Relaxed point defects in Cu2HgSiSe4 (Pmn21)

Each is one defect in a periodic cell, named by the atoms that it adds and removes. Nearby atoms may have rearranged, and its site needn't be the most stable one. Unless it was free, the lattice is the bulk crystal's, which may come from another functional.

Cu in place of one Se atom (Cu13Hg6Se23Si6, charge +1), relaxed in r2SCAN:
48
Lattice="0 6.8095 -6.5886 8.035 0 -6.5886 -8.035 -6.8095 -6.5886" pbc="T T T"
Se 1.825 1.147 -17.512
Se 0.054 -2.303 -17.067
Cu -1.956 -1.064 -16.504
Cu -0.138 1.22 -14.503
Se 0.02 -4.788 -14.241
Se -2.097 -0.942 -14.088
Se 2.154 -0.928 -14.085
Se 3.99 2.35 -13.745
Si -3.989 -2.111 -13.222
Si 3.988 4.625 -13.225
Hg 0.034 -2.375 -13.086
Cu 1.91 1.278 -13.082
Cu -2.119 1.239 -13.003
Se -1.833 -5.687 -10.914
Se -3.994 -1.889 -10.94
Se 3.974 -1.916 -10.92
Se 4.067 4.853 -10.929
Se 1.771 1.115 -10.698
Se -1.834 1.097 -10.648
Se 0.021 4.466 -10.603
Se 0.011 -2.366 -10.423
Si -0.002 -4.646 -9.998
Hg -4.011 -4.377 -9.951
Cu 2.024 5.638 -9.963
Cu -6.003 -1.041 -9.914
Hg 4.051 2.399 -9.873
Cu -1.986 -1.172 -9.771
Cu 1.995 -1.141 -9.798
Si -0.019 2.287 -9.849
Hg -4.075 2.433 -9.825
Se -0.001 2.035 -7.576
Se 5.826 -1.098 -7.548
Se 2.229 5.748 -7.547
Se -2.041 -1.185 -7.376
Se 2.081 -1.211 -7.396
Se -3.988 -4.302 -7.265
Se 4.004 2.431 -7.194
Cu -5.941 -5.598 -6.76
Cu 5.982 1.182 -6.747
Hg 0.032 -3.393 -6.615
Si -3.989 -2.059 -6.629
Cu -2.022 1.11 -6.593
Cu 1.995 1.085 -6.638
Hg -0.014 4.497 -6.546
Se -1.791 1.103 -4.181
Se 1.831 1.122 -4.222
Cu -1.967 -1.183 -3.355
Si 0.027 2.251 -3.361

Cu in place of one Se atom (Cu13Hg6Se23Si6, charge -1), relaxed in r2SCAN:
48
Lattice="0 6.8095 -6.5886 8.035 0 -6.5886 -8.035 -6.8095 -6.5886" pbc="T T T"
Se 1.863 1.071 -17.653
Se 0.056 -2.321 -17.114
Cu -1.947 -1.091 -16.512
Cu -0.068 1.114 -14.472
Se 0.015 -4.78 -14.304
Se -2.092 -0.915 -14.1
Se 2.119 -0.923 -14.103
Se 3.938 2.349 -13.761
Si -3.967 -2.109 -13.241
Si 3.97 4.625 -13.242
Hg -0.069 3.224 -13.054
Hg 0.017 -2.388 -13.028
Cu -2.048 1.278 -12.976
Cu 1.926 1.255 -12.987
Se -1.826 -5.776 -11.044
Se -3.975 -1.931 -10.955
Se 3.955 -1.945 -10.957
Se 4.066 4.839 -10.952
Se -1.851 1.088 -10.585
Se 1.767 1.053 -10.611
Se 0.035 4.447 -10.475
Se 0.007 -2.504 -10.413
Hg -3.854 -4.442 -9.974
Cu 2.043 5.645 -9.966
Si 0.022 -4.864 -9.945
Cu -5.992 -1.063 -9.935
Hg 4.018 2.39 -9.911
Cu 1.958 -1.258 -9.778
Cu -1.949 -1.215 -9.794
Si -0.024 2.264 -9.786
Hg -4.188 2.371 -9.85
Se 5.797 -1.114 -7.585
Se 2.247 5.734 -7.566
Se -0.01 1.993 -7.517
Se -2.089 -1.174 -7.401
Se 2.062 -1.235 -7.384
Se -3.963 -4.323 -7.292
Se 3.997 2.45 -7.239
Cu -5.942 -5.596 -6.843
Cu 5.974 1.178 -6.817
Si -4.016 -2.074 -6.666
Cu -2.086 1.107 -6.62
Cu 2.027 1.057 -6.641
Hg -0.029 4.503 -6.608
Se -1.807 1.085 -4.21
Se 1.86 1.127 -4.226
Cu -2.002 -1.208 -3.39
Si 0.027 2.235 -3.406

Cu in place of one Se atom (Cu13Hg6Se23Si6, charge -3), relaxed in r2SCAN:
48
Lattice="0 6.8095 -6.5886 8.035 0 -6.5886 -8.035 -6.8095 -6.5886" pbc="T T T"
Cu 1.421 0.544 -17.335
Se -0.096 -2.548 -17.021
Cu -2.043 -1.107 -16.52
Se 0.057 -4.939 -14.198
Se -2.057 -1.114 -14.07
Se 2.197 -1.082 -14.107
Se -0.075 2.036 -14.104
Se 3.964 2.38 -14.054
Si -3.951 -2.184 -13.338
Si 4 4.525 -13.329
Cu 2.008 1.231 -13.233
Cu -5.811 0.996 -13.07
Cu -2.068 1.147 -13.118
Hg 0.031 -2.476 -13.049
Hg -7.964 -0.698 -12.489
Se 4.028 -2.082 -10.951
Se -4.006 -1.753 -11.045
Se 4.042 4.735 -11.03
Se 1.825 1.038 -10.807
Se -2.136 -5.619 -10.667
Se -1.762 1.053 -10.721
Hg -4.574 1.925 -10.715
Se 0.025 4.409 -10.48
Se 0.034 -2.562 -10.41
Cu 2.049 5.627 -10.09
Hg -4.283 -4.197 -9.926
Cu -1.907 -1.221 -9.918
Cu 2.006 -1.243 -9.917
Si 0.02 2.152 -9.859
Hg 3.989 2.312 -9.873
Si -0.064 -4.893 -9.829
Cu -5.996 -1.821 -9.794
Se 2.425 5.702 -7.738
Se 0.001 2.246 -7.615
Se 2.167 -1.084 -7.497
Se 5.771 -1.115 -7.548
Se -2.213 -1.008 -7.518
Se -4.023 -4.38 -7.286
Se 4.032 2.352 -7.186
Cu 1.914 1.201 -6.692
Cu -2.042 1.311 -6.7
Si -4.002 -2.141 -6.627
Hg -0.049 -2.313 -6.529
Cu 5.995 1.13 -6.524
Se -1.88 0.994 -4.268
Se 1.733 1.078 -4.275
Cu -2.015 -1.227 -3.333
Si -0.102 2.08 -3.305

Cu in place of one Se atom (Cu13Hg6Se23Si6, charge -2, atomic moments summing to 0.7 μB), relaxed in r2SCAN:
48
Lattice="0 6.8095 -6.5886 8.035 0 -6.5886 -8.035 -6.8095 -6.5886" pbc="T T T"
Hg 0.038 -0.635 -19.034
Cu 1.579 0.671 -17.529
Se -0.086 -2.492 -17.02
Cu -2.044 -1.086 -16.538
Se -0.024 -4.867 -14.252
Se -0.04 1.939 -14.225
Se -2.141 -1.111 -14.099
Se 2.211 -1.109 -14.069
Se 4.019 2.366 -13.9
Si -3.993 -2.214 -13.324
Si 4.022 4.561 -13.292
Cu 2.013 1.209 -13.233
Hg -0.013 -2.409 -13.093
Cu -2.029 1.113 -13.103
Se -4.03 -1.768 -11.034
Se 4.036 4.765 -11.003
Se 4.032 -2.081 -10.895
Se 1.823 1.063 -10.813
Se -2.088 -5.597 -10.684
Se -1.786 1.079 -10.721
Se 0.03 -2.48 -10.452
Se 0.031 4.405 -10.533
Hg -4.539 1.993 -10.131
Cu 2.031 5.662 -10.096
Si 0.005 -4.802 -9.964
Cu -1.938 -1.184 -9.934
Cu 2.013 -1.199 -9.92
Si 0.017 2.161 -9.861
Hg 4 2.318 -9.879
Hg -4.233 -4.21 -9.813
Cu -6.001 -1.718 -9.785
Se 2.272 5.512 -7.73
Se -0.006 2.229 -7.618
Se -2.219 -1.101 -7.516
Se 2.178 -1.1 -7.501
Se 5.821 -1.141 -7.54
Se -4.049 -4.469 -7.15
Se 4.029 2.326 -7.189
Cu -5.983 -5.876 -6.924
Cu -1.974 1.204 -6.691
Cu 1.914 1.19 -6.699
Hg -0.02 -2.411 -6.583
Si -4.018 -2.202 -6.568
Cu 5.974 1.099 -6.524
Se -1.87 0.989 -4.27
Se 1.765 1.12 -4.275
Si -0.099 2.116 -3.367
Cu -1.977 -1.243 -3.331

Cu in place of one Si atom (Cu13Hg6Se24Si5, charge -3), loosely relaxed in r2SCAN:
48
Lattice="0 6.8095 -6.5886 8.035 0 -6.5886 -8.035 -6.8095 -6.5886" pbc="T T T"
Se 1.814 1.032 -17.471
Se 0.033 -2.365 -17.044
Cu -1.998 -1.17 -16.5
Se -0.009 -4.81 -14.219
Se 0 1.904 -14.222
Se -2.218 -1.068 -14.108
Se 2.219 -1.097 -14.114
Se 4.01 2.355 -13.796
Si 4 4.59 -13.251
Si -3.991 -2.2 -13.212
Cu 1.962 1.154 -13.184
Cu -1.982 1.188 -13.134
Hg -0.016 -2.312 -12.965
Se 4 -1.954 -10.956
Se 4.009 4.853 -10.975
Se -1.781 -5.825 -10.869
Se -3.972 -2.014 -10.942
Se 1.839 1.141 -10.775
Se -1.823 1.167 -10.729
Se 0.036 4.49 -10.454
Se 0.012 -2.239 -10.42
Cu 0.002 -4.546 -9.984
Hg -3.755 -4.545 -9.906
Cu -5.977 -1.136 -9.936
Cu -1.986 -1.104 -9.902
Cu 2.006 -1.133 -9.893
Si 0.011 2.237 -9.918
Hg -4.211 2.282 -9.944
Hg 3.997 2.437 -9.861
Cu 2.037 5.679 -9.895
Se 0.001 1.988 -7.63
Se -2.182 -1.072 -7.488
Se 2.187 -1.116 -7.482
Se 5.83 -1.112 -7.54
Se 2.215 5.695 -7.501
Se -3.995 -4.418 -7.229
Se 3.994 2.364 -7.211
Cu -5.984 -5.647 -6.638
Hg -0.08 -2.624 -6.556
Si -4.02 -2.18 -6.649
Cu 1.991 1.135 -6.602
Cu 5.964 1.137 -6.605
Cu -2.03 1.168 -6.568
Hg -0.013 4.449 -6.531
Se -1.827 1.096 -4.169
Se 1.823 1.128 -4.193
Cu -2.014 -1.19 -3.34
Si 0.012 2.192 -3.312

Cu in place of one Si atom (Cu13Hg6Se24Si5, charge -2, atomic moments summing to 0.8 μB), loosely relaxed in r2SCAN:
48
Lattice="0 6.8095 -6.5886 8.035 0 -6.5886 -8.035 -6.8095 -6.5886" pbc="T T T"
Se 1.792 1.025 -17.489
Se 0.033 -2.373 -17.053
Cu -2.003 -1.186 -16.507
Se 0.002 -4.809 -14.224
Se -0.02 1.917 -14.211
Se -2.214 -1.063 -14.108
Se 2.208 -1.093 -14.12
Se 4.003 2.356 -13.802
Si 3.999 4.597 -13.253
Si -3.992 -2.194 -13.217
Cu 1.959 1.157 -13.185
Cu -1.996 1.189 -13.123
Hg -0.026 -2.311 -13.002
Se 3.99 -1.972 -10.952
Se 4.006 4.834 -10.971
Se -1.764 -5.846 -10.865
Se -3.966 -2.003 -10.931
Se 1.83 1.157 -10.775
Se -1.834 1.146 -10.721
Se 0.027 4.492 -10.455
Se 0.04 -2.244 -10.447
Cu -0.005 -4.537 -9.978
Cu -5.975 -1.139 -9.95
Hg -3.751 -4.539 -9.901
Cu -1.965 -1.119 -9.899
Cu 2.011 -1.107 -9.888
Si 0.003 2.243 -9.907
Hg -4.226 2.296 -9.932
Cu 2.034 5.674 -9.897
Hg 4.016 2.42 -9.847
Se -0.001 1.984 -7.622
Se -2.181 -1.076 -7.484
Se 2.181 -1.109 -7.478
Se 5.83 -1.103 -7.535
Se 2.209 5.691 -7.498
Se -4.001 -4.417 -7.231
Se 4.009 2.367 -7.193
Si -4.024 -2.177 -6.652
Cu -5.994 -5.65 -6.643
Cu 1.998 1.143 -6.6
Cu 5.99 1.149 -6.6
Cu -2.037 1.168 -6.571
Hg -0.065 -2.605 -6.545
Hg -0.026 4.443 -6.537
Se -1.814 1.087 -4.175
Se 1.847 1.129 -4.19
Cu -2.024 -1.189 -3.338
Si 0.024 2.188 -3.32

Hg in place of one Se atom (Cu12Hg7Se23Si6, charge +2), relaxed in r2SCAN:
48
Lattice="0 6.8095 -6.5886 8.035 0 -6.5886 -8.035 -6.8095 -6.5886" pbc="T T T"
Hg 1.86 0.825 -17.473
Se -0.076 -2.382 -17.105
Cu -2.07 -1.101 -16.551
Se -0.024 -4.854 -14.246
Se -0.038 2.016 -14.224
Se -2.265 -1.065 -14.149
Se 2.121 -1.135 -14.074
Se 3.983 2.339 -13.765
Si -4.058 -2.198 -13.257
Cu 1.951 1.146 -13.251
Hg -0.176 -2.416 -13.192
Cu -2.031 1.131 -13.176
Si 3.943 4.612 -13.219
Se -3.99 -1.823 -10.952
Se 3.898 -2.01 -10.939
Se 3.945 4.851 -10.94
Se -1.879 -5.679 -10.807
Se -1.733 1.033 -10.819
Se 1.862 1.13 -10.836
Se -0.019 -2.357 -10.527
Se -0.024 4.47 -10.46
Si -0.121 -4.549 -9.889
Hg -4.107 -4.331 -9.903
Cu 1.931 -1.097 -9.915
Si 0.062 2.218 -9.948
Hg 4.057 2.416 -9.857
Cu 1.966 5.723 -9.884
Cu -5.996 -1.683 -9.785
Cu -1.973 -1.154 -9.844
Hg -3.599 2.536 -9.737
Se 0.004 1.914 -7.673
Se -2.248 -1.074 -7.478
Se 2.146 -1.101 -7.515
Se 5.757 -1.085 -7.524
Se 2.083 5.603 -7.477
Se -3.996 -4.441 -7.219
Se 4.02 2.363 -7.187
Cu -5.947 -5.726 -7.041
Si -4.067 -2.205 -6.646
Cu 2.02 1.145 -6.648
Cu 5.995 1.146 -6.598
Cu -2.024 1.182 -6.568
Hg -0.238 4.307 -6.582
Hg -0.049 -2.323 -6.518
Se 1.796 1.127 -4.251
Se -1.847 1.027 -4.191
Si -0.045 2.174 -3.359
Cu -2.106 -1.246 -3.331

Hg in place of one Se atom (Cu12Hg7Se23Si6, charge -2), loosely relaxed in r2SCAN:
48
Lattice="0 6.8095 -6.5886 8.035 0 -6.5886 -8.035 -6.8095 -6.5886" pbc="T T T"
Se 1.858 1.172 -17.649
Se 0.019 -2.314 -17.094
Cu -1.952 -1.001 -16.443
Hg 0.017 0.555 -14.647
Se 0.009 -4.656 -14.262
Se 2.502 -1.058 -14.051
Se -2.506 -1.047 -14.064
Se 4.001 2.335 -13.752
Hg -0.029 -2.045 -13.254
Si -4.264 -2.197 -13.203
Hg 0.041 3.11 -13.186
Si 3.932 4.621 -13.233
Cu 2.072 1.175 -12.95
Cu -2.006 1.19 -12.925
Se -1.802 -5.699 -11.029
Se 4.056 -1.968 -10.958
Se -4.109 -1.933 -10.916
Se 4.049 4.901 -10.943
Se 0.014 -2.333 -10.625
Se -1.833 1.071 -10.575
Se 1.801 1.078 -10.599
Se 0.025 4.444 -10.489
Si 0.032 -4.594 -10.01
Hg -3.883 -4.425 -9.972
Hg -4.129 2.391 -9.851
Hg 4.016 2.466 -9.88
Cu 2.009 5.634 -9.916
Cu -1.994 -1.25 -9.826
Cu 2.003 -1.249 -9.844
Cu -6.066 -0.945 -9.845
Si -0.014 2.28 -9.801
Se 5.735 -1.064 -7.544
Se -0.014 2.009 -7.528
Se 1.999 5.747 -7.51
Se 2.036 -1.27 -7.434
Se -1.824 -1.216 -7.414
Se -3.834 -4.42 -7.289
Se 3.886 2.372 -7.207
Cu -5.948 -5.523 -6.846
Cu 5.976 1.255 -6.801
Si -3.715 -2.176 -6.668
Cu 1.963 0.998 -6.626
Cu -2.031 1.054 -6.595
Hg -0.167 4.48 -6.563
Se -1.82 1.098 -4.173
Se 1.827 1.124 -4.206
Si 0.01 2.253 -3.368
Cu -1.97 -1.197 -3.322

Hg in place of one Se atom (Cu12Hg7Se23Si6, charge -4), loosely relaxed in r2SCAN:
48
Lattice="0 6.8095 -6.5886 8.035 0 -6.5886 -8.035 -6.8095 -6.5886" pbc="T T T"
Hg 0.121 -0.405 -18.952
Se 0.045 -2.539 -17.172
Hg 1.775 0.674 -16.899
Cu -1.869 -1.024 -16.708
Se -0.025 -4.888 -14.341
Se -2.04 -1.13 -14.245
Se 2.23 -1.175 -14.08
Se -0.022 2.075 -14.14
Se 4.058 2.353 -13.796
Si -3.919 -2.14 -13.356
Cu 2.032 1.155 -13.269
Si 4.036 4.556 -13.291
Hg -0.001 -2.466 -13.122
Cu -1.889 1.006 -13.146
Se -3.961 -1.324 -11.259
Se 4.108 4.811 -11.009
Se 4.003 -1.895 -10.879
Se 1.901 1.109 -10.811
Se -1.605 0.993 -10.747
Se -2.255 -5.476 -10.615
Se 0.002 -2.437 -10.464
Se 0.041 4.393 -10.465
Hg -4.102 2.192 -10.133
Cu 2.092 5.563 -10.072
Si -0.233 -4.707 -9.867
Cu -2.004 -1.279 -9.901
Cu 1.956 -1.148 -9.89
Si 0.085 2.149 -9.852
Hg 4.091 2.364 -9.868
Cu -5.816 -1.883 -9.833
Hg -4.545 -4.054 -9.65
Se 2.289 5.509 -7.741
Se 0.025 2.218 -7.613
Se -2.25 -1.139 -7.515
Se 2.178 -1.119 -7.504
Se 5.8 -1.144 -7.532
Cu -5.932 -5.816 -7.17
Se 4.06 2.366 -7.188
Se -3.977 -4.564 -6.797
Cu 1.971 1.178 -6.753
Cu -1.932 1.153 -6.698
Si -4.017 -2.287 -6.523
Hg -0.043 -2.293 -6.493
Cu 5.969 1.089 -6.47
Se 1.631 0.902 -4.403
Se -1.883 0.978 -4.275
Si -0.053 2.072 -3.472
Cu -1.963 -1.238 -3.291

Hg in place of one Se atom (Cu12Hg7Se23Si6, charge +1, atomic moments summing to 0.6 μB), relaxed in r2SCAN:
48
Lattice="0 6.8095 -6.5886 8.035 0 -6.5886 -8.035 -6.8095 -6.5886" pbc="T T T"
Se -0.071 -2.36 -17.101
Cu -2.078 -1.133 -16.53
Se -0.029 -4.83 -14.225
Se -0.021 1.993 -14.244
Se -2.262 -1.084 -14.133
Se 2.127 -1.124 -14.075
Se 3.999 2.364 -13.8
Si -4.06 -2.2 -13.239
Cu -1.998 1.12 -13.201
Cu 1.976 1.165 -13.243
Si 3.945 4.599 -13.231
Hg -0.148 -2.384 -13.112
Se -3.982 -1.84 -10.95
Se 3.947 -1.987 -10.924
Hg -6.062 0.936 -10.854
Se 3.943 4.842 -10.947
Se -1.983 -5.704 -10.795
Se -1.678 1.027 -10.837
Se 1.87 1.115 -10.829
Se -0.02 -2.399 -10.48
Se -0.009 4.466 -10.482
Si 0.064 2.215 -9.953
Si -0.133 -4.654 -9.946
Hg -4.121 -4.333 -9.863
Cu 1.944 -1.12 -9.923
Hg -3.827 2.339 -9.903
Hg 4.026 2.408 -9.856
Cu 1.969 5.714 -9.884
Cu -5.995 -1.641 -9.797
Cu -1.964 -1.144 -9.849
Se 0.007 1.936 -7.673
Se -2.246 -1.054 -7.474
Se 2.144 -1.104 -7.51
Se 5.757 -1.072 -7.525
Se 2.094 5.621 -7.474
Se -3.979 -4.425 -7.192
Se 3.997 2.37 -7.189
Cu -5.935 -5.702 -7.049
Hg -0.067 -2.376 -6.551
Si -4.062 -2.176 -6.619
Cu 2.004 1.143 -6.638
Cu 5.98 1.148 -6.59
Cu -2.029 1.212 -6.571
Hg -0.227 4.335 -6.588
Se -1.85 1.06 -4.186
Se 1.774 1.134 -4.235
Cu -2.064 -1.214 -3.331
Si -0.051 2.194 -3.34

Hg in place of one Se atom (Cu12Hg7Se23Si6, charge -1, atomic moments summing to 0.6 μB), loosely relaxed in r2SCAN:
48
Lattice="0 6.8095 -6.5886 8.035 0 -6.5886 -8.035 -6.8095 -6.5886" pbc="T T T"
Se 1.877 1.071 -17.667
Se 0.047 -2.348 -17.128
Cu -1.933 -1.123 -16.482
Se 0.01 -4.803 -14.307
Hg 0.155 1.501 -14.301
Se -2.192 -0.958 -14.084
Se 2.199 -1.05 -14.135
Se 3.992 2.35 -13.778
Si -4.006 -2.178 -13.251
Hg -0.033 -2.337 -13.209
Si 3.94 4.618 -13.227
Cu 2.261 1 -12.882
Cu -2.063 1.268 -12.926
Se -1.772 -5.777 -10.985
Se -3.988 -1.951 -10.965
Se 3.989 -1.958 -10.997
Se 4.08 4.855 -10.944
Se 0.053 -2.378 -10.584
Se 1.804 1.044 -10.586
Se -1.845 1.066 -10.563
Se 0.06 4.47 -10.312
Si 0.08 -4.675 -10.102
Hg -3.878 -4.453 -10.001
Cu -6.007 -1.09 -9.979
Cu -1.937 -1.256 -9.888
Hg -4.159 2.391 -9.869
Hg 4.036 2.415 -9.888
Cu 2.096 5.675 -9.944
Cu 2.013 -1.265 -9.765
Si -0.008 2.24 -9.794
Se -2.19 -1.065 -7.518
Se 5.76 -1.108 -7.55
Se 0.023 1.947 -7.527
Se 2.205 5.678 -7.543
Se 2.023 -1.292 -7.375
Se -3.967 -4.44 -7.313
Se 3.99 2.383 -7.217
Cu -5.971 -5.646 -6.853
Cu 5.988 1.167 -6.77
Si -4.005 -2.185 -6.713
Cu 2.04 0.999 -6.67
Cu -2.046 1.146 -6.594
Hg -0.077 4.452 -6.634
Hg -0.718 -3.163 -6.263
Se 1.853 1.113 -4.251
Se -1.806 1.062 -4.207
Si 0.025 2.214 -3.41
Cu -2.022 -1.204 -3.349

Hg in place of one Se atom (Cu12Hg7Se23Si6, charge -3, atomic moments summing to 0.7 μB), loosely relaxed in r2SCAN:
48
Lattice="0 6.8095 -6.5886 8.035 0 -6.5886 -8.035 -6.8095 -6.5886" pbc="T T T"
Hg 0.11 -0.498 -19.018
Se 0.044 -2.53 -17.132
Hg 1.786 0.688 -17.072
Cu -1.891 -1.047 -16.69
Se -0.043 -4.895 -14.329
Se -2.067 -1.129 -14.233
Se 2.214 -1.174 -14.082
Se -0.02 2.054 -14.129
Se 4.034 2.358 -13.873
Si -3.94 -2.157 -13.364
Cu 2.038 1.154 -13.255
Si 4.028 4.567 -13.308
Hg -0.031 -2.477 -13.135
Cu -1.911 1.01 -13.136
Se -3.953 -1.425 -11.228
Se 4.108 4.778 -11.026
Se 4.009 -1.88 -10.868
Se 1.896 1.113 -10.811
Se -1.616 0.988 -10.737
Se -2.183 -5.489 -10.59
Se 0.017 -2.429 -10.469
Se 0.031 4.405 -10.485
Hg -4.074 2.234 -10.146
Cu 2.087 5.58 -10.119
Cu -1.987 -1.278 -9.881
Cu 1.959 -1.135 -9.883
Si 0.082 2.163 -9.85
Si -0.184 -4.676 -9.842
Cu -5.807 -1.897 -9.815
Hg 4.083 2.348 -9.846
Hg -4.444 -4.088 -9.55
Se 2.28 5.474 -7.771
Se 0.016 2.226 -7.614
Se -2.264 -1.135 -7.506
Se 2.166 -1.102 -7.494
Se 5.79 -1.119 -7.543
Cu -5.953 -5.851 -7.251
Se 4.062 2.355 -7.175
Se -4.036 -4.587 -6.72
Cu -1.956 1.189 -6.705
Cu 1.956 1.202 -6.724
Si -4.041 -2.267 -6.515
Hg -0.045 -2.291 -6.509
Cu 5.971 1.097 -6.443
Se 1.714 0.979 -4.351
Se -1.867 1 -4.295
Si -0.049 2.083 -3.456
Cu -1.952 -1.203 -3.301

Hg in place of one Cu atom (Cu11Hg7Se24Si6, charge +1), loosely relaxed in r2SCAN:
48
Lattice="0 6.8095 -6.5886 8.035 0 -6.5886 -8.035 -6.8095 -6.5886" pbc="T T T"
Se 0.017 -2.345 -17.119
Se 1.877 1.104 -17.132
Cu -1.992 -1.181 -16.502
Se -0.181 -4.713 -14.295
Se 0 1.998 -14.2
Se -2.22 -1.091 -14.121
Se 2.194 -1.121 -14.065
Se 4.019 2.361 -13.778
Si -4.007 -2.243 -13.239
Cu -1.959 1.103 -13.154
Cu 2.008 1.149 -13.228
Si 4.001 4.604 -13.229
Hg -0.044 -2.29 -13.088
Se -4.019 -1.924 -10.969
Se 4.03 4.845 -10.954
Se 3.997 -1.931 -10.946
Se -1.794 -5.734 -10.767
Se -1.79 1.065 -10.786
Se 1.839 1.108 -10.828
Se 0.018 -2.345 -10.455
Se 0.01 4.457 -10.49
Hg -4.024 -4.402 -9.983
Si 0.029 2.207 -9.952
Cu 2.021 5.642 -9.972
Si -0.013 -4.583 -9.882
Cu -6.026 -1.245 -9.86
Cu -2.001 -1.171 -9.895
Cu 2.004 -1.127 -9.888
Hg 4.028 2.395 -9.861
Hg -3.827 2.492 -9.819
Se 0.014 1.925 -7.677
Se 2.158 5.518 -7.576
Se 2.192 -1.102 -7.493
Se 5.817 -1.091 -7.531
Se -2.194 -1.037 -7.512
Se -3.821 -4.373 -7.285
Se 4.032 2.326 -7.192
Hg -6.032 -5.644 -6.568
Hg -0.042 -2.356 -6.553
Si -3.99 -2.157 -6.633
Cu 2.016 1.146 -6.634
Cu -2.018 1.192 -6.591
Hg -0.163 4.321 -6.574
Cu 5.975 1.095 -6.546
Se -1.82 1.071 -4.214
Se 1.815 1.104 -4.224
Si -0.013 2.219 -3.402
Cu -1.999 -1.18 -3.325

Si in place of one Se atom (Cu12Hg6Se23Si7, charge -2), relaxed in r2SCAN:
48
Lattice="0 6.8095 -6.5886 8.035 0 -6.5886 -8.035 -6.8095 -6.5886" pbc="T T T"
Se 1.782 1.08 -17.405
Se 0.009 -2.374 -17.082
Cu -2 -1.176 -16.472
Se 0 -4.846 -14.283
Se 0.009 1.87 -14.218
Se -2.215 -1.107 -14.101
Se 2.189 -1.142 -14.103
Se 4.009 2.372 -13.807
Si -4.013 -2.183 -13.253
Cu -2.046 1.129 -13.162
Cu 2.027 1.088 -13.197
Si 4.026 4.613 -13.231
Hg -0.022 -2.543 -12.694
Se -4.07 -1.977 -10.971
Se 4.059 -1.905 -10.958
Se 4.028 4.854 -10.956
Se -1.749 -5.772 -10.795
Se -1.864 1.114 -10.761
Se 1.826 1.081 -10.788
Se 0.056 4.441 -10.547
Si -0.003 -2.193 -10.277
Cu -2.002 -1.225 -9.954
Si -0.003 2.199 -9.962
Hg -3.864 -4.44 -9.887
Si 0.014 -4.448 -9.934
Cu 1.994 -1.256 -9.921
Cu -6.044 -1.144 -9.899
Hg -4.129 2.432 -9.923
Hg 4.006 2.392 -9.887
Cu 2.026 5.67 -9.908
Se 0.002 1.973 -7.669
Se -2.208 -1.074 -7.521
Se 2.225 -1.107 -7.493
Se 5.85 -1.087 -7.531
Se 2.181 5.711 -7.511
Se -4.011 -4.423 -7.209
Se 4.024 2.369 -7.217
Hg -0.057 -2.483 -6.677
Si -4.032 -2.159 -6.651
Cu -6.028 -5.64 -6.627
Cu 2.017 1.149 -6.643
Cu -2.037 1.163 -6.608
Cu 6.022 1.159 -6.589
Hg -0.01 4.422 -6.558
Se -1.801 1.089 -4.222
Se 1.858 1.118 -4.237
Cu -1.929 -1.167 -3.341
Si 0.029 2.181 -3.35

Si in place of one Se atom (Cu12Hg6Se23Si7, charge -1, atomic moments summing to 0.6 μB), relaxed in r2SCAN:
48
Lattice="0 6.8095 -6.5886 8.035 0 -6.5886 -8.035 -6.8095 -6.5886" pbc="T T T"
Se 1.795 1.081 -17.414
Se 0.049 -2.38 -17.091
Cu -1.963 -1.184 -16.503
Se -0.002 -4.849 -14.282
Se 0.004 1.87 -14.226
Se -2.185 -1.12 -14.122
Se 2.18 -1.148 -14.105
Se 4.017 2.356 -13.804
Si -3.988 -2.185 -13.257
Cu -2.05 1.114 -13.195
Cu 2.027 1.09 -13.226
Si 4.024 4.601 -13.24
Hg -0.036 -2.527 -12.753
Se -3.978 -1.972 -10.962
Se 4.039 4.851 -10.96
Se 3.959 -1.953 -10.948
Se -1.783 -5.759 -10.79
Se -1.835 1.129 -10.793
Se 1.836 1.173 -10.82
Se 0.023 4.476 -10.518
Si 0.012 -2.222 -10.331
Hg -3.948 -4.459 -9.88
Si 0.002 -4.505 -9.933
Cu -5.983 -1.152 -9.912
Cu -1.961 -1.127 -9.891
Cu 1.946 -1.088 -9.9
Si -0.002 2.233 -9.95
Hg -4.101 2.385 -9.892
Cu 2.033 5.658 -9.909
Hg 4.055 2.412 -9.847
Se 0.007 1.973 -7.669
Se -2.194 -1.082 -7.477
Se 2.192 -1.125 -7.487
Se 5.839 -1.086 -7.527
Se 2.199 5.701 -7.503
Se -4.015 -4.443 -7.209
Se 4.022 2.36 -7.195
Si -4.048 -2.185 -6.659
Cu -6.035 -5.65 -6.638
Hg -0.054 -2.516 -6.617
Cu 2.013 1.14 -6.645
Cu -2.02 1.177 -6.597
Cu 6.025 1.159 -6.587
Hg -0.012 4.427 -6.567
Se -1.812 1.069 -4.215
Se 1.838 1.1 -4.244
Si 0.018 2.178 -3.353
Cu -2.021 -1.195 -3.342

Si in place of one Cu atom (Cu11Hg6Se24Si7, charge +3), relaxed in r2SCAN:
48
Lattice="0 6.8095 -6.5886 8.035 0 -6.5886 -8.035 -6.8095 -6.5886" pbc="T T T"
Se 1.871 1.166 -17.458
Se 0.069 -2.378 -17.068
Cu -1.987 -1.287 -16.519
Se -0.024 1.969 -14.29
Se 0.066 -4.837 -14.16
Se 2.182 -1.073 -14.15
Se -2.177 -1.092 -14.134
Se 4.02 2.35 -13.753
Si -3.942 -2.183 -13.173
Cu -2.04 1.13 -13.223
Cu 1.972 1.174 -13.246
Si 3.956 4.616 -13.208
Hg 0.008 -2.174 -13.068
Se -3.961 -1.958 -10.9
Se 3.957 -1.939 -10.94
Se 3.983 4.867 -10.926
Se -1.808 -5.811 -10.769
Se -1.755 1.06 -10.833
Se 1.842 1.11 -10.84
Se -0.002 -2.323 -10.462
Se 0.027 4.464 -10.439
Hg -4.025 -4.485 -10.109
Si -0.075 -4.559 -9.972
Cu -5.98 -1.133 -9.978
Cu 1.987 -1.112 -9.896
Si 0.046 2.208 -9.945
Hg 4.001 2.412 -9.905
Cu -1.982 -1.124 -9.827
Cu 1.999 5.698 -9.826
Hg -3.611 2.565 -9.733
Se 0.037 1.908 -7.658
Se -2.202 -1.131 -7.459
Se 2.156 -1.119 -7.509
Se 5.753 -1.052 -7.544
Se 2.147 5.739 -7.412
Se -4.065 -4.514 -7.262
Se 4.045 2.415 -7.226
Cu 2.082 1.135 -6.702
Si -6.015 -5.665 -6.622
Si -4.068 -2.146 -6.615
Hg 0.02 -2.417 -6.498
Cu -2.004 1.147 -6.546
Cu 5.991 1.137 -6.538
Hg -0.461 4.196 -6.485
Se 1.825 1.047 -4.284
Se -1.793 1.082 -4.133
Si 0.071 2.174 -3.398
Cu -2.013 -1.2 -3.343
